Relaxed structures: R-3m LiPb(11-20) on Fm-3m Cu(110)

1 cell of LiPb(11-20) on 2 of Cu(110), with [1-10-1] along [001]; the film is strained by +1.5% and +1.1% in the plane and −1.3% along its normal. The learned potential PET-MAD placed the film on the substrate, for up to three pairs of terminations. DFT then relaxed up to 6 Å on each side of the interface, with the rest of the substrate held and the rest of the film rigid, and the same atoms of each slab alone.

The interface (20 Cu, 5 Li and 5 Pb atoms), relaxed in r2SCAN+rVV10:
30
Lattice="0 3.5694 0 -5.0479 0 0 0 0 36" pbc="T T F"
Cu -3.782 1.783 6.548
Cu -1.258 1.783 6.548
Cu -5.044 3.568 7.683
Cu -2.52 3.568 7.683
Cu -3.781 1.785 8.98
Cu -1.257 1.785 8.98
Cu -5.046 0 10.215
Cu -2.523 0 10.215
Cu -3.786 1.785 11.453
Cu -1.262 1.785 11.453
Cu -2.527 3.568 12.716
Cu -0.003 3.568 12.716
Cu -3.791 1.783 13.965
Cu -1.267 1.783 13.971
Cu -2.523 3.567 15.22
Cu -0.013 3.567 15.22
Cu -3.792 1.782 16.47
Cu -1.268 1.782 16.534
Cu -2.526 3.565 17.694
Cu -0.011 3.566 17.694
Pb -3.792 1.77 19.471
Li -1.268 3.534 19.947
Li -3.786 3.533 22.045
Pb -1.262 1.749 22.23
Pb -3.808 1.747 24.579
Li -1.284 3.532 24.579
Li -3.809 3.534 26.994
Pb -1.288 1.747 27.08
Pb -3.816 1.751 29.498
Li -1.288 3.535 29.496

The strained slab of R-3m LiPb(11-20) alone (5 Li and 5 Pb atoms), relaxed in r2SCAN+rVV10:
10
Lattice="0 3.5694 0 -5.0479 0 0 0 0 23.04" pbc="T T F"
Pb -3.692 1.736 6.577
Li -1.164 3.521 6.584
Pb -1.535 1.734 8.993
Li -4.09 3.52 9.08
Pb -3.805 1.731 11.525
Li -1.281 3.516 11.525
Li -3.805 3.519 13.941
Pb -1.284 1.732 14.026
Pb -3.812 1.736 16.445
Li -1.284 3.52 16.442
